Relaxed structures from a DFT study of NO adsorbed on Si-terminated Mo3Si(110)

They can include metastable forms and reference structures, such as a clean host or a free molecule. Learned potentials proposed many of the starting structures, and made any amorphous part.

A slab (Mo48NOSi24), relaxed in rev-vdW-DF2 with the first 32 atoms held:
74
Lattice="11.9807 0 0 -3.9936 11.2955 0 0 0 22.5" pbc="T T F"
Si 5.99 0 6
Si 9.984 1.412 6
Si 1.997 2.824 6
Si 5.99 4.236 6
Si -1.997 5.648 6
Si 1.997 7.06 6
Si 5.99 8.472 6
Si -1.997 9.884 6
Mo 0.499 0.706 6.865
Mo 3.494 0.706 6.865
Mo -0.499 3.53 6.865
Mo 8.486 3.53 6.865
Mo 4.493 6.354 6.865
Mo 7.488 6.354 6.865
Mo 0.499 9.178 6.865
Mo 3.494 9.178 6.865
Mo 7.987 0.706 7.729
Mo 5.99 2.118 7.729
Mo 3.994 3.53 7.729
Mo 1.997 4.942 7.729
Mo 0 6.354 7.729
Mo -1.997 7.766 7.729
Mo 7.987 9.178 7.729
Mo 5.99 10.589 7.729
Mo 1.498 2.118 8.594
Mo 10.483 2.118 8.594
Mo 6.489 4.942 8.594
Mo 9.485 4.942 8.594
Mo 2.496 7.766 8.594
Mo 5.491 7.766 8.594
Mo -1.498 10.589 8.594
Mo 1.498 10.589 8.594
Si 0.011 0.014 9.434
Si 3.984 1.399 9.428
Si 7.993 2.836 9.43
Si -0.016 4.23 9.441
Si 4.002 5.658 9.43
Si 0.009 8.487 9.434
Si 3.993 9.866 9.441
Si 7.979 7.049 9.456
Mo 9.424 0.618 10.31
Mo 6.554 0.789 10.316
Mo 5.426 3.438 10.317
Mo 2.553 3.619 10.316
Mo 1.435 6.267 10.31
Mo -1.481 6.464 10.323
Mo -2.554 9.095 10.29
Mo 6.587 9.23 10.323
Mo 2.007 0.719 11.157
Mo 0.003 2.124 11.158
Mo 9.977 3.517 11.159
Mo 7.971 4.921 11.159
Mo 5.976 6.332 11.159
Mo 3.983 7.755 11.159
Mo 2.001 9.183 11.158
Mo 0.009 10.604 11.157
Mo 4.444 2.05 12.098
Mo 7.531 2.178 12.112
Mo 0.454 4.883 12.107
Mo 3.536 5.002 12.112
Mo -0.441 7.858 12.059
Mo 4.452 10.528 12.107
Mo 7.555 10.676 12.059
Mo 8.375 7.608 12.396
Si 6.041 0.065 12.69
Si 9.938 1.344 12.682
Si 2.041 2.894 12.69
Si 5.944 4.171 12.692
Si -1.926 5.67 12.675
Si 1.947 6.994 12.682
Si 5.988 8.546 12.675
Si -2.053 9.805 12.659
N 8.242 7.417 14.222
O 8.175 7.32 15.395

A slab (Mo48NOSi24), relaxed in rev-vdW-DF2 with the first 32 atoms held:
74
Lattice="11.9807 0 0 -3.9936 11.2955 0 0 0 22.5" pbc="T T F"
Si 5.99 0 6
Si 9.984 1.412 6
Si 1.997 2.824 6
Si 5.99 4.236 6
Si -1.997 5.648 6
Si 1.997 7.06 6
Si 5.99 8.472 6
Si -1.997 9.884 6
Mo 0.499 0.706 6.865
Mo 3.494 0.706 6.865
Mo -0.499 3.53 6.865
Mo 8.486 3.53 6.865
Mo 4.493 6.354 6.865
Mo 7.488 6.354 6.865
Mo 0.499 9.178 6.865
Mo 3.494 9.178 6.865
Mo 7.987 0.706 7.729
Mo 5.99 2.118 7.729
Mo 3.994 3.53 7.729
Mo 1.997 4.942 7.729
Mo 0 6.354 7.729
Mo -1.997 7.766 7.729
Mo 7.987 9.178 7.729
Mo 5.99 10.589 7.729
Mo 1.498 2.118 8.594
Mo 10.483 2.118 8.594
Mo 6.489 4.942 8.594
Mo 9.485 4.942 8.594
Mo 2.496 7.766 8.594
Mo 5.491 7.766 8.594
Mo -1.498 10.589 8.594
Mo 1.498 10.589 8.594
Si 0.002 0.015 9.439
Si 3.993 1.399 9.435
Si 7.988 2.828 9.432
Si -0.009 4.232 9.43
Si 4.012 5.661 9.447
Si 7.971 7.043 9.444
Si 0.011 8.475 9.423
Si 3.982 9.876 9.444
Mo 9.393 0.651 10.33
Mo 6.549 0.786 10.34
Mo 5.465 3.433 10.32
Mo 2.564 3.615 10.311
Mo 1.445 6.266 10.319
Mo -1.437 6.433 10.314
Mo -2.564 9.082 10.307
Mo 6.514 9.275 10.31
Mo 0.047 2.148 11.138
Mo -0.022 10.556 11.126
Mo 2.007 0.698 11.152
Mo 9.992 3.521 11.17
Mo 7.98 4.918 11.174
Mo 5.997 6.366 11.164
Mo 3.998 7.766 11.184
Mo 1.997 9.162 11.151
Mo 4.454 2.023 12.09
Mo 0.462 4.875 12.102
Mo 3.546 4.994 12.115
Mo 8.43 7.706 12.101
Mo -0.456 7.816 12.11
Mo 7.569 10.649 12.067
Mo 7.63 2.239 12.243
Mo 4.38 10.609 12.213
Si 10.158 1.371 12.718
Si 2.075 2.892 12.686
Si 5.931 4.173 12.696
Si -1.955 5.708 12.684
Si 1.954 6.993 12.693
Si 6.019 8.582 12.7
Si -2.027 9.799 12.682
Si 1.914 11.289 12.679
N 8.7 0.877 13.655
O 7.786 1.796 14.18
